Relaxed structures from a DFT study of these cases:
- an O vacancy with added NH near the interface of amorphous Al2O3 on amorphous In3GaZn2O8
- an O vacancy near the interface of amorphous Al2O3 on amorphous In3GaZn2O8

They can include metastable forms and reference structures, such as a clean host or a free molecule. Learned potentials proposed many of the starting structures, and made any amorphous part.

A periodic cell (Al52Ga10HIn30NO157Zn20, charge +4), relaxed in r2SCAN:
271
Lattice="11 0 0 0 11 0 0 0 26.1985" pbc="T T T"
O 0.369 10.122 0.203
In 8.285 3.497 0.298
O 7.528 9.441 0.273
In 2.55 3.745 0.618
O 5.572 7.099 0.623
Zn 6.855 0.178 0.819
Zn 3.554 0.363 0.765
O 9.267 5.141 1.033
Ga 5.733 5.213 1.051
In 3.496 7.445 1.101
In 9.403 9.164 1.103
O 5.968 3.169 1.161
O 1.352 7.771 1.196
O 3.855 5.203 1.43
In 0.108 6.079 1.427
Zn 0.063 2.461 1.577
O 9.19 2.289 1.725
O 3.287 9.691 1.723
O 3.303 2.055 1.925
Zn 1.348 9.742 1.949
O 1.043 3.979 2.296
O 9.42 7.509 2.419
O 5.837 0.097 2.484
O 0.855 0.827 2.551
O 8.855 10.589 2.568
Zn 8.454 5.737 2.69
In 5.325 2.126 2.807
O 6.527 5.604 2.777
O 3.976 7.273 3.174
Zn 4.112 5.186 3.402
Ga 10.341 0.133 3.502
Ga 2.332 1.556 3.455
Zn 8.873 2.765 3.531
In 4.306 9.492 3.54
O 0.562 6.529 3.626
O 0.233 9.465 3.624
O 7.178 1.993 3.93
O 9.43 4.526 4.031
Ga 10.184 7.752 4.113
In 7.272 10.701 4.138
O 4.711 3.537 4.249
Zn 2.32 7.138 4.247
O 3.527 0.382 4.278
In 0.64 4.454 4.323
O 6.136 8.938 4.289
In 6.393 6.888 4.544
O 10.069 1.546 4.612
O 2.643 5.305 4.808
O 1.787 2.583 4.898
O 8.524 7.128 5.021
O 2.947 8.726 5.206
Zn 1.182 9.495 5.346
O 8.854 10.181 5.548
In 6.348 2.866 5.638
O 6.843 4.998 5.723
O 10.838 8.121 5.898
Zn 4.306 0.496 6.027
O 6.35 0.526 5.963
In 3.213 3.865 6.092
In 8.959 5.039 6.064
O 0.103 4.84 6.341
O 5.129 6.893 6.269
In 9.176 1.052 6.445
Zn 1.205 1.6 6.492
O 4.537 2.362 6.635
O 8.191 2.965 6.745
In 8.863 8.419 6.802
O 1.213 10.675 6.827
Zn 0.388 6.589 7.059
In 3.861 8.268 7.094
Zn 5.856 5.483 7.323
O 10.687 1.863 7.57
O 4.292 10.315 7.614
O 2.131 2.889 7.705
O 9.366 6.466 7.669
O 1.763 7.801 7.868
O 7.132 8.755 7.905
O 4.168 4.725 8.049
In 6.421 10.77 7.961
Ga 0.925 9.508 8.198
O 8.351 0.569 8.332
In 4.021 2.548 8.689
In 7.79 2.78 8.833
O 10.168 9.224 8.814
O 5.961 1.702 8.908
O 6.835 4.832 8.888
In 0.423 3.112 9.029
O 4.335 8.017 9.199
Zn 8.655 5.616 9.26
O 9.488 3.861 9.641
Zn 2.237 7.547 9.809
In 6.497 8.13 9.779
O 1.804 9.711 9.831
In 3.939 10.127 9.861
O 3.25 1.131 10.028
In 4.698 5.247 10.021
In 9.299 0.008 10.063
O 6.063 10.176 10.191
Ga 10.134 8.068 10.347
O 10.823 1.4 10.391
O 1.847 3.757 10.418
O 8.457 7.248 10.374
O 0.498 6.909 10.586
Zn 1.475 0.466 10.687
O 4.677 3.283 10.709
O 7.997 1.667 10.83
Zn 6 1.558 10.874
O 3.15 6.349 11.059
O 5.953 6.5 11.1
Ga 3.049 2.721 11.537
O 9.848 9.535 11.522
In 9.541 2.703 11.682
In 1.413 5.351 11.845
H 6.965 4.438 12.023
O 3.775 9.519 12.001
Zn 7.728 6.758 12.171
O 2.078 1.329 12.33
In 4.467 7.454 12.327
O 10.759 4.109 12.389
O 7.768 4.691 12.499
O 5.344 1.152 12.611
O 6.289 8.455 12.742
Zn 5.583 10.265 12.715
O 2.987 4.088 12.831
O 10.038 1.38 13.333
Ga 9.951 9.027 13.32
O 8.741 7.619 13.552
Ga 0.867 1.43 13.674
O 0.643 8.4 13.702
In 2.489 9.483 13.659
O 0.95 5.665 14
O 3.378 7.534 14.02
Al 10.934 4.258 14.119
Ga 5.878 1.934 14.163
N 5.59 3.839 14.219
Al 7.591 4.271 14.271
O 7.669 2.471 14.479
Zn 3.775 4.406 14.468
O 6.358 10.517 14.634
O 1.332 10.942 14.601
O 0.904 2.926 14.729
In 7.16 8.559 14.655
O 9.366 4.61 14.829
Al 0.76 7.112 14.922
O 9.405 9.948 14.857
In 9.116 1.085 15.248
O 7.237 5.74 15.312
O 3.088 9.411 15.723
O 10.216 7.267 15.839
O 5.202 1.556 15.905
O 4.013 5.796 15.93
Al 8.948 6.016 15.905
Al 3.626 7.658 15.879
O 5.613 7.708 15.952
O 1.893 6.922 16.228
Al 6.113 0.066 16.294
O 2.973 3.558 16.26
Al 9.781 8.961 16.338
Al 1.838 10.531 16.307
Al 5.742 5.885 16.377
Al 1.181 2.67 16.511
O 10.349 2.107 16.676
Al 2.328 5.233 16.714
O 8.085 8.452 16.652
O 7.791 0.415 16.798
O 2.032 1.176 16.877
Al 4.509 2.865 16.931
O 0.289 9.733 16.956
O 5.745 4.168 17.119
O 0.606 4.341 17.054
O 8.862 5.142 17.439
O 5.489 9.853 17.4
Al 9.748 3.577 17.482
Al 6.521 8.28 17.513
O 8.014 2.885 17.876
O 3.837 7.778 17.867
O 6.596 6.392 17.965
Al 7.248 4.475 18.091
O 2.575 10.28 18.209
Al 7.883 1.224 18.375
O 4.181 2.062 18.44
Al 4.077 9.429 18.363
O 2.514 5.325 18.46
Al 2.513 1.155 18.718
Al 0.816 9.637 18.696
O 1.383 2.588 18.81
Al 2.695 6.989 18.951
Al 1.098 4.381 19.117
O 6.437 0.603 19.191
O 1.302 8.01 19.183
O 10.158 3.512 19.256
O 6.8 8.549 19.262
O 10.126 9.106 19.285
O 9.305 0.889 19.384
O 0.014 5.751 19.535
O 0.775 0.223 19.585
Al 10.859 1.858 19.581
Al 7.188 6.819 19.702
Al 5.041 1.566 19.948
O 7.487 4.771 19.861
Al 10.638 7.461 19.919
Al 9.396 5.047 20.064
O 8.904 6.827 20.068
O 4.506 9.391 20.155
Al 6.354 10.003 20.321
Al 9.449 10.36 20.29
O 3.338 0.908 20.39
O 3.427 6.799 20.535
O 5.879 2.868 20.936
O 1.833 4.303 20.889
O 5.909 6.412 20.882
O 7.946 10.211 21.106
O 0.405 1.916 21.311
Al 6.087 4.665 21.314
Al 4.798 7.787 21.299
O 5.533 0.39 21.419
Al 0.922 0.2 21.494
Al 3.772 10.523 21.495
Al 2.94 5.498 21.602
O 0.135 7.433 21.647
O 2.067 9.846 21.57
O 9.749 4.672 21.761
O 10.395 10.387 21.76
O 6.135 8.791 21.976
Al 1.382 3.092 22.101
O 4.339 4.583 22.204
Al 6.411 1.728 22.262
Al 1.708 8.194 22.421
Al 0.119 5.742 22.587
O 3.608 8.254 22.607
O 8.107 2.14 22.709
O 1.882 6.332 22.743
Al 7.551 9.497 22.672
O 7.142 4.783 22.817
Al 8.69 3.864 22.93
O 2.774 2.391 22.98
O 0.702 4.077 23.334
O 3.939 10.889 23.332
O 0.981 0.422 23.464
Al 4.117 3.408 23.523
O 8.986 8.845 23.484
Al 10.443 9.977 23.459
O 5.56 2.376 23.689
O 7.015 10.957 23.659
Al 2.622 0.872 23.9
O 0.74 8.799 23.884
O 10.134 5.963 24.02
O 4.998 6.383 24.096
Al 8.32 1.183 24.241
Al 6.553 5.708 24.237
Al 4.12 7.848 24.228
Al 5.359 10.723 24.382
Al 9.285 7.374 24.499
O 9.778 0.268 24.587
O 9.276 3.521 24.572
O 7.571 7.053 24.849
O 5.354 9.027 24.846
Al 10.97 4.085 24.923
O 3.991 3.387 25.301
Al 0.464 0.694 25.355
O 2.791 8.008 25.357
O 2.291 0.773 25.587
Al 5.655 2.566 25.603
O 6.569 4.551 25.576
O 7.426 1.735 25.669
Al 1.01 8.436 25.655
O 5.15 0.728 25.842
O 0.327 2.439 25.826
Al 6.546 8.151 25.834
O 10.246 7.83 25.897
O 1.041 5.016 26.007

A periodic cell (Al52Ga10HIn30NO157Zn20, charge +4), relaxed in r2SCAN:
271
Lattice="11 0 0 0 11 0 0 0 26.1985" pbc="T T T"
O 0.364 10.119 0.214
In 8.287 3.499 0.305
O 7.527 9.445 0.283
In 2.555 3.756 0.63
O 5.572 7.105 0.63
Zn 6.848 0.18 0.829
Zn 3.551 0.368 0.774
O 9.258 5.149 1.043
Ga 5.735 5.219 1.057
In 3.496 7.453 1.111
In 9.4 9.16 1.117
O 5.969 3.173 1.169
O 1.35 7.771 1.199
O 3.859 5.21 1.443
In 0.103 6.082 1.429
Zn 0.067 2.461 1.585
O 9.193 2.298 1.739
O 3.285 9.697 1.737
O 3.304 2.06 1.937
Zn 1.347 9.739 1.959
O 1.043 3.988 2.298
O 9.418 7.513 2.441
O 5.839 0.103 2.498
O 0.86 0.836 2.565
O 8.859 10.587 2.589
Zn 8.454 5.737 2.704
In 5.33 2.133 2.821
O 6.523 5.612 2.791
O 3.972 7.283 3.184
Zn 4.131 5.199 3.418
Ga 10.349 0.138 3.513
Ga 2.337 1.561 3.473
Zn 8.874 2.759 3.552
O 0.566 6.542 3.638
O 0.24 9.471 3.642
In 4.304 9.497 3.556
O 7.176 1.993 3.954
O 9.43 4.527 4.038
Ga 10.184 7.759 4.138
In 7.274 10.708 4.162
O 3.531 0.389 4.296
O 4.717 3.542 4.264
In 0.647 4.466 4.322
Zn 2.324 7.15 4.269
O 6.137 8.945 4.303
O 10.062 1.535 4.638
In 6.411 6.9 4.561
O 2.654 5.313 4.816
O 1.788 2.591 4.914
O 8.531 7.139 5.052
O 2.958 8.734 5.232
Zn 1.194 9.506 5.365
O 8.833 10.172 5.596
In 6.345 2.867 5.663
O 6.847 5.004 5.743
O 10.845 8.134 5.92
Zn 4.306 0.501 6.05
O 6.348 0.528 5.994
In 3.202 3.884 6.118
In 8.969 5.037 6.073
O 0.114 4.857 6.328
O 5.138 6.907 6.283
In 9.178 1.043 6.478
Zn 1.199 1.627 6.519
O 4.521 2.373 6.65
O 8.192 2.966 6.766
O 1.195 10.694 6.842
In 8.868 8.424 6.864
Zn 0.408 6.595 7.061
In 3.884 8.277 7.133
Zn 5.853 5.497 7.332
O 10.679 1.908 7.581
O 4.293 10.321 7.633
O 2.112 2.917 7.737
O 9.384 6.458 7.675
O 1.792 7.797 7.877
O 7.16 8.749 8.03
In 6.432 10.763 7.992
O 4.181 4.743 8.087
Ga 0.934 9.5 8.204
O 8.366 0.57 8.371
In 4.011 2.571 8.708
O 10.182 9.202 8.811
O 5.954 1.722 8.9
In 7.79 2.775 8.856
O 6.828 4.839 8.895
In 0.397 3.077 9.115
Zn 8.646 5.624 9.248
O 4.351 8.049 9.268
O 9.464 3.877 9.679
Zn 2.315 7.518 9.812
O 1.804 9.713 9.834
In 3.93 10.144 9.878
O 3.227 1.145 10.042
In 6.567 8.209 9.971
In 9.299 0.056 10.138
In 4.831 5.216 10.066
O 6.048 10.265 10.201
Ga 10.181 8.06 10.344
O 10.814 1.428 10.446
O 1.879 3.728 10.432
O 8.52 7.212 10.416
O 0.568 6.916 10.598
Zn 1.434 0.44 10.694
O 4.683 3.256 10.738
Zn 6.002 1.528 10.883
O 7.979 1.664 10.85
O 3.22 6.301 11.08
O 6.03 6.496 11.173
Ga 3.051 2.632 11.532
O 9.877 9.525 11.522
In 9.335 2.901 11.786
In 1.458 5.331 11.834
O 3.741 9.539 12.016
Zn 7.885 6.386 12.135
O 2.062 1.259 12.349
In 4.497 7.477 12.325
O 10.824 4.117 12.415
O 7.944 4.49 12.546
O 5.3 1.205 12.641
O 6.259 8.591 12.651
O 2.97 3.994 12.843
H 5.436 4.021 12.777
Zn 5.497 10.338 12.81
O 9.972 1.46 13.341
Ga 9.921 8.953 13.298
O 8.693 7.55 13.489
Ga 0.805 1.408 13.647
In 2.434 9.47 13.636
O 0.623 8.333 13.681
N 5.512 3.983 13.797
O 3.381 7.516 14.01
Ga 5.822 2.099 14.149
O 1.078 5.611 14.066
Al 0 4.241 14.152
Al 7.733 4.266 14.281
Zn 3.699 4.536 14.426
O 7.608 2.505 14.543
In 7.147 8.525 14.578
O 6.338 10.469 14.643
O 1.25 10.908 14.588
O 0.927 2.877 14.735
O 9.377 9.914 14.813
O 9.46 4.598 14.933
Al 0.787 7.084 14.932
In 9.077 1.085 15.23
O 7.265 5.677 15.331
O 3.065 9.404 15.692
O 10.238 7.255 15.828
O 5.19 1.608 15.861
O 4.032 5.767 15.89
Al 3.639 7.662 15.863
O 5.619 7.685 15.919
Al 8.958 6.025 15.963
O 1.921 6.915 16.247
Al 6.085 0.089 16.26
O 2.975 3.558 16.258
Al 9.775 8.95 16.301
Al 1.81 10.519 16.282
Al 5.762 5.866 16.378
Al 1.182 2.643 16.516
O 8.094 8.393 16.608
O 10.342 2.089 16.674
Al 2.306 5.207 16.722
O 7.77 0.408 16.781
O 2.037 1.15 16.866
Al 4.496 2.874 16.948
O 0.272 9.72 16.945
O 0.609 4.329 17.047
O 5.731 4.168 17.142
O 5.48 9.857 17.369
Al 9.746 3.57 17.466
O 8.867 5.147 17.493
Al 6.528 8.285 17.481
O 3.854 7.766 17.85
O 8.015 2.877 17.869
O 6.597 6.399 17.955
Al 7.239 4.457 18.102
O 2.574 10.254 18.2
Al 7.882 1.214 18.362
O 4.181 2.03 18.433
Al 4.085 9.421 18.355
O 2.518 5.312 18.461
Al 2.509 1.128 18.71
Al 0.813 9.623 18.684
O 1.388 2.575 18.789
Al 2.701 6.981 18.937
Al 1.098 4.366 19.121
O 6.439 0.597 19.187
O 10.166 3.501 19.245
O 1.301 7.995 19.165
O 6.807 8.56 19.235
O 10.13 9.098 19.288
O 9.306 0.875 19.37
O 0.017 5.741 19.535
O 0.781 0.213 19.57
Al 10.861 1.846 19.565
Al 7.186 6.827 19.687
Al 5.04 1.557 19.949
O 7.478 4.761 19.866
Al 10.639 7.452 19.912
Al 9.391 5.039 20.045
O 8.903 6.821 20.055
O 4.51 9.384 20.147
Al 6.358 10.001 20.312
Al 9.448 10.352 20.286
O 3.333 0.897 20.39
O 3.425 6.797 20.527
O 5.871 2.864 20.938
O 1.838 4.29 20.886
O 5.91 6.415 20.871
O 7.946 10.209 21.104
O 0.413 1.909 21.296
Al 6.091 4.666 21.309
Al 4.796 7.784 21.296
O 5.533 0.386 21.416
Al 0.929 0.193 21.483
Al 3.775 10.515 21.494
Al 2.937 5.494 21.595
O 0.134 7.432 21.64
O 2.068 9.836 21.567
O 9.746 4.667 21.748
O 10.398 10.386 21.753
O 6.135 8.789 21.97
Al 1.379 3.085 22.1
O 4.339 4.588 22.206
Al 6.409 1.727 22.265
Al 1.705 8.188 22.42
Al 0.108 5.739 22.582
O 3.608 8.245 22.607
O 8.104 2.146 22.712
O 1.875 6.325 22.736
Al 7.546 9.501 22.671
O 7.14 4.787 22.819
Al 8.692 3.872 22.932
O 2.772 2.393 22.986
O 0.691 4.07 23.33
O 3.94 10.887 23.33
O 0.981 0.419 23.459
Al 4.116 3.411 23.527
O 8.983 8.855 23.485
Al 10.444 9.983 23.454
O 5.557 2.376 23.694
O 7.011 10.964 23.658
Al 2.621 0.868 23.899
O 0.736 8.797 23.885
O 10.111 5.972 23.999
O 4.996 6.382 24.107
Al 8.321 1.19 24.244
Al 6.554 5.711 24.242
Al 4.119 7.849 24.232
Al 5.357 10.728 24.386
Al 9.28 7.383 24.497
O 9.78 0.271 24.586
O 9.278 3.517 24.576
O 5.354 9.03 24.847
Al 10.979 4.052 24.928
O 7.567 7.061 24.851
O 3.991 3.391 25.307
Al 0.466 0.685 25.359
O 2.79 8.011 25.361
O 2.293 0.756 25.586
Al 5.655 2.569 25.609
O 6.572 4.555 25.583
O 7.426 1.738 25.675
Al 1.007 8.436 25.659
O 5.149 0.73 25.849
O 0.331 2.427 25.831
Al 6.544 8.156 25.839
O 10.241 7.828 25.902
O 1.032 5.008 26.008

A periodic cell (Al52Ga10HIn30NO157Zn20, charge +2), relaxed in r2SCAN:
271
Lattice="11 0 0 0 11 0 0 0 26.1985" pbc="T T T"
O 0.327 10.068 0.219
O 7.535 9.482 0.254
In 8.243 3.525 0.393
In 2.548 3.739 0.646
O 5.541 7.163 0.641
Zn 6.932 0.247 0.806
Zn 3.598 0.329 0.774
O 9.226 5.178 1.035
Ga 5.726 5.27 1.055
In 3.466 7.447 1.115
In 9.394 9.115 1.07
O 5.968 3.198 1.159
O 1.315 7.732 1.184
O 3.846 5.213 1.429
In 0.087 6.03 1.424
Zn 0.044 2.434 1.623
O 9.178 2.237 1.704
O 3.269 9.665 1.744
O 3.291 2.031 1.919
Zn 1.332 9.716 1.962
O 1.042 3.97 2.301
O 5.838 0.114 2.432
O 9.436 7.501 2.408
O 0.854 0.788 2.555
O 8.847 10.526 2.565
Zn 8.449 5.739 2.722
In 5.323 2.127 2.789
O 6.518 5.617 2.769
O 3.95 7.245 3.19
Zn 4.082 5.16 3.414
Ga 10.317 0.106 3.493
Ga 2.321 1.539 3.46
Zn 8.864 2.749 3.511
O 0.548 6.5 3.644
O 0.229 9.444 3.643
In 4.277 9.455 3.566
O 7.159 1.987 3.928
O 9.436 4.512 4.041
Ga 10.185 7.742 4.106
In 7.257 10.7 4.105
O 4.668 3.504 4.238
O 6.138 8.93 4.231
O 3.502 0.349 4.281
Zn 2.299 7.108 4.27
In 0.622 4.423 4.35
In 6.363 6.883 4.544
O 10.046 1.523 4.592
O 2.622 5.279 4.841
O 1.765 2.555 4.904
O 8.514 7.116 4.996
O 2.926 8.694 5.22
Zn 1.165 9.482 5.369
O 8.826 10.175 5.547
In 6.317 2.869 5.621
O 6.82 4.982 5.669
O 6.32 0.509 5.937
O 10.819 8.096 5.914
Zn 4.281 0.496 6.022
In 3.175 3.838 6.138
In 8.92 5.013 6.064
O 5.19 6.962 6.311
In 9.133 1.067 6.427
O 0.069 4.79 6.394
Zn 1.212 1.525 6.508
O 4.535 2.344 6.655
O 8.137 2.966 6.771
In 8.831 8.401 6.763
O 1.28 10.607 6.884
Zn 0.34 6.557 7.069
In 3.839 8.247 7.098
Zn 5.868 5.468 7.304
O 10.653 1.785 7.558
O 4.294 10.294 7.603
O 2.129 2.841 7.733
O 9.308 6.455 7.678
O 1.731 7.752 7.898
O 7.159 8.79 7.927
In 6.404 10.784 7.923
O 4.138 4.72 8.009
Ga 0.907 9.468 8.235
O 8.31 0.566 8.328
In 4.008 2.537 8.716
In 7.76 2.777 8.87
In 0.361 3.117 8.91
O 6.803 4.807 8.921
O 10.147 9.197 8.867
O 5.941 1.696 8.973
O 4.333 8.03 9.226
Zn 8.6 5.597 9.277
O 9.46 3.839 9.68
Zn 2.155 7.51 9.823
In 6.508 8.15 9.759
In 3.913 10.115 9.815
In 4.671 5.284 9.94
O 1.784 9.651 9.88
O 3.233 1.074 9.993
In 9.307 10.97 10.02
O 6.033 10.197 10.206
O 10.835 1.339 10.367
Ga 10.053 8.042 10.395
O 1.559 3.744 10.498
O 8.398 7.2 10.452
O 0.418 6.893 10.637
Zn 1.502 0.469 10.682
O 4.489 3.36 10.702
Zn 6.087 1.286 10.871
O 8.058 1.592 10.861
O 3.078 6.336 11.049
O 5.899 6.537 11.035
Ga 2.898 2.861 11.561
O 9.789 9.498 11.577
In 9.665 2.602 11.665
In 1.251 5.349 11.875
O 3.75 9.574 12.056
Zn 7.523 6.72 12.236
In 4.429 7.535 12.178
O 2.061 1.381 12.325
H 5.352 3.956 12.424
O 10.421 4.214 12.588
O 5.457 1.223 12.663
O 6.253 8.458 12.751
O 2.808 4.161 12.879
Zn 5.521 10.313 12.87
O 7.068 4.751 13.032
O 10.083 1.318 13.375
N 5.687 4.199 13.364
Ga 9.896 8.954 13.352
O 8.691 7.52 13.599
In 2.442 9.4 13.646
Ga 0.914 1.42 13.724
O 0.612 8.357 13.752
O 0.914 5.682 14.028
O 3.479 7.331 13.987
Ga 5.947 2.26 14.069
Zn 3.837 5.162 14.063
Al 10.95 4.268 14.268
O 7.714 2.588 14.57
Al 7.901 4.335 14.555
O 1.374 10.903 14.597
In 7.132 8.517 14.662
O 6.338 10.431 14.688
O 0.908 2.903 14.781
O 9.358 9.889 14.9
Al 0.753 7.087 14.996
O 9.503 4.674 15.215
In 9.155 1.093 15.27
O 7.265 5.642 15.577
O 3.103 9.333 15.658
O 5.279 1.716 15.782
O 4.077 5.734 15.929
Al 3.673 7.617 15.898
O 10.291 7.29 15.962
O 5.636 7.674 15.99
O 1.97 6.878 16.214
Al 6.102 0.146 16.26
Al 8.88 6.246 16.255
Al 1.888 10.498 16.299
O 2.951 3.52 16.391
Al 9.816 8.969 16.39
Al 5.737 5.856 16.535
Al 1.25 2.668 16.583
O 10.374 2.105 16.712
Al 2.367 5.177 16.726
O 8.153 8.2 16.683
O 7.8 0.415 16.782
O 2.06 1.132 16.865
O 0.326 9.746 16.947
Al 4.496 2.881 16.952
O 0.612 4.366 17.035
O 5.712 4.167 17.277
Al 9.805 3.657 17.425
O 5.508 9.883 17.371
Al 6.527 8.28 17.541
O 8.887 5.223 17.702
O 8.051 2.915 17.823
O 3.875 7.769 17.877
O 6.566 6.425 18.061
Al 7.244 4.447 18.194
O 2.617 10.247 18.173
Al 7.92 1.255 18.355
O 4.234 1.956 18.404
Al 4.122 9.427 18.377
O 2.539 5.338 18.471
Al 2.539 1.134 18.711
Al 0.849 9.647 18.69
O 1.432 2.607 18.752
Al 2.712 6.993 18.979
Al 1.106 4.409 19.134
O 6.485 0.633 19.178
O 10.215 3.522 19.209
O 1.33 8.034 19.177
O 10.141 9.128 19.246
O 9.343 0.895 19.347
O 6.828 8.598 19.265
O 0.829 0.245 19.538
Al 10.893 1.876 19.53
O 0.035 5.798 19.469
Al 7.196 6.859 19.765
O 7.476 4.77 19.931
Al 10.656 7.478 19.934
Al 5.074 1.575 19.968
Al 9.418 5.085 19.959
O 8.91 6.863 20.066
O 4.524 9.403 20.154
Al 6.371 10.04 20.331
Al 9.46 10.374 20.27
O 3.343 0.924 20.395
O 3.422 6.819 20.573
O 1.833 4.331 20.907
O 5.914 6.443 20.925
O 5.884 2.875 20.965
O 7.965 10.256 21.098
O 0.441 1.931 21.26
Al 4.803 7.808 21.344
O 5.552 0.41 21.393
Al 6.108 4.675 21.354
Al 0.952 0.222 21.476
O 2.074 9.855 21.544
Al 3.781 10.535 21.495
O 9.82 4.675 21.64
O 0.131 7.478 21.643
Al 2.925 5.528 21.663
O 10.415 10.419 21.726
O 6.15 8.842 21.98
Al 1.353 3.121 22.104
O 4.341 4.605 22.223
Al 6.482 1.726 22.31
Al 1.683 8.188 22.411
Al 0.083 5.79 22.542
O 3.597 8.3 22.614
O 8.149 2.308 22.691
Al 7.542 9.606 22.686
O 1.859 6.33 22.814
O 7.16 4.871 22.851
O 2.743 2.433 23.013
Al 8.798 4.11 22.98
O 0.618 4.071 23.343
O 3.963 10.941 23.303
O 0.996 0.445 23.428
Al 10.433 10.018 23.433
Al 4.115 3.425 23.528
O 8.962 8.917 23.485
O 7.008 0.106 23.589
O 5.563 2.416 23.695
O 9.792 5.902 23.788
Al 2.628 0.88 23.894
O 0.728 8.835 23.877
O 4.968 6.442 24.1
Al 4.101 7.908 24.241
Al 8.508 1.504 24.263
Al 6.519 5.773 24.253
Al 9.21 7.392 24.435
Al 5.386 10.806 24.364
O 9.812 0.334 24.572
O 9.318 3.367 24.607
O 5.341 9.103 24.838
O 7.515 7.129 24.859
Al 0.045 3.86 24.972
O 3.978 3.395 25.31
Al 0.504 0.612 25.375
O 2.774 8.035 25.37
O 2.322 0.611 25.567
Al 5.657 2.592 25.6
O 6.563 4.613 25.591
Al 0.986 8.41 25.638
O 7.431 1.793 25.661
O 5.16 0.771 25.841
O 10.237 7.764 25.814
Al 6.506 8.217 25.847
O 0.447 2.341 25.867
O 0.992 4.958 25.985
